Relaxed structures: AgTlMnTe2

Hydrostatic pressure was applied to AgTlMnTe2. The atoms and the lattice relaxed at each pressure.

AgTlMnTe2 (F222), spin-polarized, relaxed in r2SCAN (VASP):
{"group": "F222", "cell": {"a": 6.208, "b": 6.209, "c": 15.133}, "sites": [["Ag", "4c", 0.25, 0.25, 0.25], ["Mn", "4d", 0.25, 0.25, 0.75], ["Te", "8g", 0, 0, 0.366], ["Tl", "4a", 0, 0, 0]]}

AgTlMnTe2 (started in F222), at 0.5 GPa, spin-polarized, relaxed in HSE06 (VASP):
{"group": "C222", "cell": {"a": 6.238, "b": 15.04, "c": 6.234}, "sites": [["Ag", "2b", 0, 0.5, 0], ["Ag", "2d", 0, 0, 0.5], ["Mn", "2a", 0, 0, 0], ["Mn", "2c", 0, 0.5, 0.5], ["Te", "8l", 0.25, 0.1172, 0.25], ["Tl", "4k", 0.25, 0.25, 0.7501]]}

AgTlMnTe2 (F222), at 0.5 GPa, spin-polarized, relaxed in PBEsol (VASP):
{"group": "F222", "cell": {"a": 5.974, "b": 5.975, "c": 14.724}, "sites": [["Ag", "4d", 0.25, 0.25, 0.75], ["Mn", "4c", 0.25, 0.25, 0.25], ["Te", "8g", 0, 0, 0.3696], ["Tl", "4a", 0, 0, 0]]}

AgTlMnTe2 (F222), at 0.5 GPa, spin-polarized, relaxed in r2SCAN (VASP):
{"group": "F222", "cell": {"a": 6.175, "b": 6.177, "c": 15.049}, "sites": [["Ag", "4d", 0.25, 0.25, 0.75], ["Mn", "4c", 0.25, 0.25, 0.25], ["Te", "8g", 0, 0, 0.3669], ["Tl", "4a", 0, 0, 0]]}

AgTlMnTe2 (started in F222), at 1 GPa, spin-polarized, relaxed in HSE06 (VASP):
{"group": "C222", "cell": {"a": 6.204, "b": 14.953, "c": 6.199}, "sites": [["Ag", "2b", 0, 0.5, 0], ["Ag", "2d", 0, 0, 0.5], ["Mn", "2a", 0, 0, 0], ["Mn", "2c", 0, 0.5, 0.5], ["Te", "8l", 0.25, 0.1181, 0.25], ["Tl", "4k", 0.25, 0.25, 0.7502]]}

AgTlMnTe2 (F222), at 1 GPa, spin-polarized, relaxed in PBEsol (VASP):
{"group": "F222", "cell": {"a": 5.944, "b": 5.949, "c": 14.671}, "sites": [["Ag", "4d", 0.25, 0.25, 0.75], ["Mn", "4c", 0.25, 0.25, 0.25], ["Te", "8g", 0, 0, 0.3703], ["Tl", "4a", 0, 0, 0]]}

AgTlMnTe2 (started in F222), at 1 GPa, spin-polarized, relaxed in r2SCAN (VASP):
{"group": "C222", "cell": {"a": 6.146, "b": 14.976, "c": 6.143}, "sites": [["Ag", "2b", 0, 0.5, 0], ["Ag", "2d", 0, 0, 0.5], ["Mn", "2a", 0, 0, 0], ["Mn", "2c", 0, 0.5, 0.5], ["Te", "8l", 0.25, 0.1178, 0.25], ["Tl", "4k", 0.25, 0.25, 0.7501]]}

AgTlMnTe2 (F222), at 1.5 GPa, spin-polarized, relaxed in HSE06 (VASP):
{"group": "F222", "cell": {"a": 6.169, "b": 6.171, "c": 14.878}, "sites": [["Ag", "4d", 0.25, 0.25, 0.75], ["Mn", "4c", 0.25, 0.25, 0.25], ["Te", "8g", 0, 0, 0.369], ["Tl", "4a", 0, 0, 0]]}

AgTlMnTe2 (F222), at 1.5 GPa, spin-polarized, relaxed in PBEsol (VASP):
{"group": "F222", "cell": {"a": 5.918, "b": 5.921, "c": 14.622}, "sites": [["Ag", "4d", 0.25, 0.25, 0.75], ["Mn", "4c", 0.25, 0.25, 0.25], ["Te", "8g", 0, 0, 0.371], ["Tl", "4a", 0, 0, 0]]}

AgTlMnTe2 (F222), at 1.5 GPa, spin-polarized, relaxed in r2SCAN (VASP):
{"group": "F222", "cell": {"a": 6.112, "b": 6.116, "c": 14.912}, "sites": [["Ag", "4d", 0.25, 0.25, 0.75], ["Mn", "4c", 0.25, 0.25, 0.25], ["Te", "8g", 0, 0, 0.3685], ["Tl", "4a", 0, 0, 0]]}

AgTlMnTe2 (F222), at 2 GPa, spin-polarized, relaxed in HSE06 (VASP):
{"group": "F222", "cell": {"a": 6.139, "b": 6.141, "c": 14.811}, "sites": [["Ag", "4d", 0.25, 0.25, 0.75], ["Mn", "4c", 0.25, 0.25, 0.25], ["Te", "8g", 0, 0, 0.3698], ["Tl", "4a", 0, 0, 0]]}

AgTlMnTe2 (F222), at 2 GPa, spin-polarized, relaxed in PBEsol (VASP):
{"group": "F222", "cell": {"a": 5.893, "b": 5.895, "c": 14.578}, "sites": [["Ag", "4d", 0.25, 0.25, 0.75], ["Mn", "4c", 0.25, 0.25, 0.25], ["Te", "8g", 0, 0, 0.3716], ["Tl", "4a", 0, 0, 0]]}

AgTlMnTe2 (F222), at 2 GPa, spin-polarized, relaxed in r2SCAN (VASP):
{"group": "F222", "cell": {"a": 6.085, "b": 6.088, "c": 14.854}, "sites": [["Ag", "4d", 0.25, 0.25, 0.75], ["Mn", "4c", 0.25, 0.25, 0.25], ["Te", "8g", 0, 0, 0.3692], ["Tl", "4a", 0, 0, 0]]}
